Relaxed structures: Cmcm Ta3N5(001) on Pnnm InS(100)

2 cells of Ta3N5(001) on 1 of InS(100), with [100] along [001]; the film is strained by +4.5% and +2.1% in the plane and −2.1% along its normal. The learned potential PET-MAD placed the film on the substrate, for up to three pairs of terminations. DFT then relaxed up to 6 Å on each side of the interface, with the rest of the substrate held and the rest of the film rigid, and the same atoms of each slab alone.

The interface (20 In, 50 N, 20 S and 30 Ta atoms), relaxed in r2SCAN+rVV10:
120
Lattice="3.9544 0 0 0 10.6999 0 0 0 64" pbc="T T F"
S 0.004 6.6 7.265
In 1.982 6.918 8.598
S 1.981 9.19 9.75
In 1.972 4.712 10.464
In 0.004 9.355 11.307
S 3.949 3.404 11.468
S 0.005 6.921 12.125
In 3.954 1.146 12.604
In 1.982 6.64 13.737
S 1.977 1.636 14.166
S 1.977 9.064 14.335
In 1.977 4.075 14.811
In 0 9.425 15.935
S 0 3.714 16.41
S 0 6.986 16.579
In 0 1.275 17.055
In 1.977 6.625 18.178
S 1.977 1.636 18.654
S 1.977 9.064 18.823
In 1.977 4.075 19.299
In 0 9.425 20.422
S 0 3.714 20.898
S 0 6.986 21.067
In 0 1.275 21.542
In 1.977 6.625 22.666
S 1.977 1.636 23.142
S 1.977 9.064 23.311
In 1.977 4.075 23.786
In 0 9.425 24.91
S 0 3.701 25.356
S 3.953 7.032 25.695
In 3.954 1.27 26.061
In 1.975 6.488 27.216
S 1.977 1.534 27.621
In 1.978 3.935 28.329
S 1.96 8.308 28.895
S 0.001 4.112 29.984
In 3.93 7.492 30.43
S 1.984 0.643 30.788
In 0.007 2.158 31.489
N 1.987 5.638 33.005
Ta 0.013 6.25 33.056
N 0.005 0.362 33.219
Ta 1.982 0.806 33.247
N 1.979 2.71 33.266
N 0.012 8.024 33.482
Ta 1.985 4.316 34.593
N 0.008 4.946 34.711
Ta 0.006 9.549 34.747
N 1.983 10.199 34.829
N 1.986 2.644 36.036
N 0.005 7.984 36.092
N 1.984 5.431 36.493
N 0.006 0.093 36.564
Ta 1.984 0.76 36.688
Ta 0.006 6.077 36.688
Ta 1.985 3.551 37.873
Ta 0.008 8.901 37.873
N 0.007 4.2 38.007
N 1.984 9.55 38.007
N 1.982 1.656 38.464
N 0.005 7.006 38.464
Ta 1.985 0.018 39.785
N 1.984 4.734 39.782
Ta 0.008 5.368 39.785
N 0.006 10.084 39.782
N 1.983 1.656 41.098
N 0.006 7.006 41.098
N 0.007 4.197 41.553
N 1.984 9.547 41.553
Ta 1.984 3.548 41.679
Ta 0.007 8.898 41.679
Ta 1.982 0.766 42.913
Ta 0.005 6.116 42.913
N 0.006 0.115 43.032
N 1.983 5.465 43.032
N 1.986 2.661 43.491
N 0.009 8.011 43.491
Ta 1.98 4.297 44.805
N 0.005 4.932 44.807
Ta 0.002 9.647 44.805
N 1.983 10.282 44.807
N 1.982 2.658 46.125
N 0.004 8.008 46.125
N 0.006 0.113 46.587
N 1.983 5.463 46.587
Ta 1.981 0.767 46.714
Ta 0.004 6.117 46.714
Ta 1.985 3.551 47.931
Ta 0.008 8.901 47.931
N 0.007 4.2 48.065
N 1.984 9.55 48.065
N 1.982 1.656 48.521
N 0.005 7.006 48.521
Ta 1.985 0.018 49.842
N 1.984 4.734 49.839
Ta 0.008 5.368 49.842
N 0.006 10.084 49.839
N 1.983 1.656 51.156
N 0.006 7.006 51.156
N 0.007 4.197 51.61
N 1.984 9.547 51.61
Ta 1.984 3.548 51.736
Ta 0.007 8.898 51.736
Ta 1.985 0.751 52.947
Ta 0.008 6.101 52.947
N 0.004 0.079 53.139
N 1.982 5.429 53.139
N 1.989 2.639 53.514
N 0.012 7.988 53.514
N 0.005 4.841 54.897
N 1.982 10.191 54.897
Ta 1.982 4.121 55.018
Ta 0.005 9.471 55.018
N 1.981 2.447 56.063
N 0.004 7.797 56.063
Ta 1.982 0.657 56.486
Ta 0.005 6.007 56.486
N 0.004 0.081 56.738
N 1.981 5.431 56.738

The strained slab of Cmcm Ta3N5(001) alone (50 N and 30 Ta atoms), relaxed in r2SCAN+rVV10:
80
Lattice="3.9544 0 0 0 10.6999 0 0 0 38.4" pbc="T T F"
N 0.003 0.072 7.297
N 1.98 5.422 7.297
Ta 1.98 0.633 7.514
Ta 0.003 5.983 7.514
N 1.98 2.44 7.907
N 0.002 7.79 7.907
Ta 1.98 4.072 9.008
Ta 0.003 9.422 9.008
N 0.003 4.827 9.108
N 1.98 10.177 9.108
N 1.981 2.618 10.492
N 0.004 7.968 10.492
N 0.003 0.057 10.88
N 1.98 5.407 10.88
Ta 1.98 0.703 11.084
Ta 0.003 6.053 11.084
Ta 1.982 3.532 12.265
Ta 0.004 8.882 12.265
N 0.003 4.181 12.399
N 1.98 9.531 12.399
N 1.978 1.637 12.855
N 0.001 6.987 12.855
Ta 1.982 0 14.177
N 1.98 4.715 14.174
Ta 0.004 5.349 14.177
N 0.003 10.065 14.174
N 1.98 1.637 15.49
N 0.003 6.987 15.49
N 0.003 4.178 15.944
N 1.98 9.528 15.944
Ta 1.98 3.53 16.07
Ta 0.003 8.88 16.07
Ta 1.978 0.747 17.305
Ta 0.001 6.097 17.305
N 0.002 0.096 17.424
N 1.979 5.446 17.424
N 1.983 2.642 17.883
N 0.006 7.992 17.883
Ta 1.976 4.278 19.197
N 0.002 4.913 19.198
Ta 3.953 9.628 19.197
N 1.979 10.263 19.198
N 1.978 2.639 20.517
N 0.001 7.989 20.517
N 0.003 0.095 20.979
N 1.98 5.444 20.979
Ta 1.977 0.748 21.105
Ta 0 6.098 21.105
Ta 1.982 3.532 22.323
Ta 0.004 8.882 22.323
N 0.003 4.181 22.457
N 1.98 9.531 22.457
N 1.978 1.637 22.913
N 0.001 6.987 22.913
Ta 1.982 0 24.234
N 1.98 4.715 24.231
Ta 0.004 5.349 24.234
N 0.003 10.065 24.231
N 1.98 1.637 25.547
N 0.003 6.987 25.547
N 0.003 4.178 26.002
N 1.98 9.528 26.002
Ta 1.98 3.53 26.128
Ta 0.003 8.88 26.128
Ta 1.981 0.733 27.338
Ta 0.004 6.083 27.338
N 0.001 0.061 27.531
N 1.978 5.411 27.531
N 1.985 2.62 27.905
N 0.008 7.97 27.905
N 0.002 4.822 29.288
N 1.979 10.172 29.288
Ta 1.979 4.103 29.41
Ta 0.002 9.453 29.41
N 1.977 2.429 30.455
N 0 7.779 30.455
Ta 1.978 0.639 30.878
Ta 0.001 5.989 30.878
N 0 0.062 31.13
N 1.977 5.412 31.13
